Relaxed structures from a DFT study of the aqueous cleavage of the Ge-Si bond of Ge(OSiH3)(SiH3)2-SiH3 (a cluster model of SiGe under its native oxide) by HF; 3 further explicit waters

They can include metastable forms and fragments. Learned potentials proposed many of the starting structures.

The reactants' complex (1 F, 1 Ge, 19 H, 4 O and 4 Si atoms, singlet), relaxed in B3LYP-D4 in a continuum of water:
29
pbc="F F F"
Si 2.777 0.276 0.173
O 1.131 0.093 0.04
Ge -0.181 0.513 1.32
Si 0.052 2.881 1.661
Si 0.36 -0.866 3.214
Si -2.281 -0.073 0.308
F -3.115 -1.584 -3.383
O -0.71 -1.337 -3.209
O 0.252 1.102 -2.453
O 0.516 -2.449 -1.038
H 3.277 -0.474 1.351
H 3.381 -0.257 -1.069
H 3.117 1.711 0.334
H 1.325 3.186 2.36
H -1.091 3.353 2.482
H 0.036 3.558 0.34
H -0.78 -0.822 4.165
H 0.571 -2.259 2.747
H 1.587 -0.376 3.888
H -3.331 0.252 1.306
H -2.321 -1.522 -0.004
H -2.5 0.721 -0.924
H -2.112 -1.472 -3.289
H -0.439 -0.402 -3.022
H -0.331 -1.844 -2.446
H -0.42 1.773 -2.26
H 0.563 0.8 -1.572
H -0.075 -2.889 -0.408
H 0.742 -1.593 -0.613

The products' complex (1 F, 1 Ge, 19 H, 4 O and 4 Si atoms, singlet), relaxed in B3LYP-D4 in a continuum of water:
29
pbc="F F F"
Si 0.534 -2.319 -0.907
O 0.262 -0.788 -0.347
Ge -0.12 -0.169 1.327
Si -1.305 -1.829 2.595
Si -0.516 2.194 1.283
Si 3.616 0.994 -0.15
F 1.585 -0.302 2.005
O -2.546 -0.115 0.284
O -2.488 0.994 -2.208
O 0.247 1.059 -2.412
H 1.131 -3.161 0.161
H 1.464 -2.223 -2.056
H -0.737 -2.941 -1.354
H -1.679 -2.933 1.679
H -2.519 -1.208 3.176
H -0.436 -2.348 3.68
H 0.63 2.898 1.907
H -0.693 2.639 -0.118
H -1.748 2.452 2.066
H 4.271 1 1.18
H 2.353 1.764 -0.097
H 3.357 -0.397 -0.586
H -2.855 0.404 -2.883
H -3.249 0.336 0.774
H -1.517 1.029 -2.396
H -2.563 0.282 -0.625
H 0.64 0.617 -3.18
H 0.358 0.425 -1.667
H 4.525 1.643 -1.132
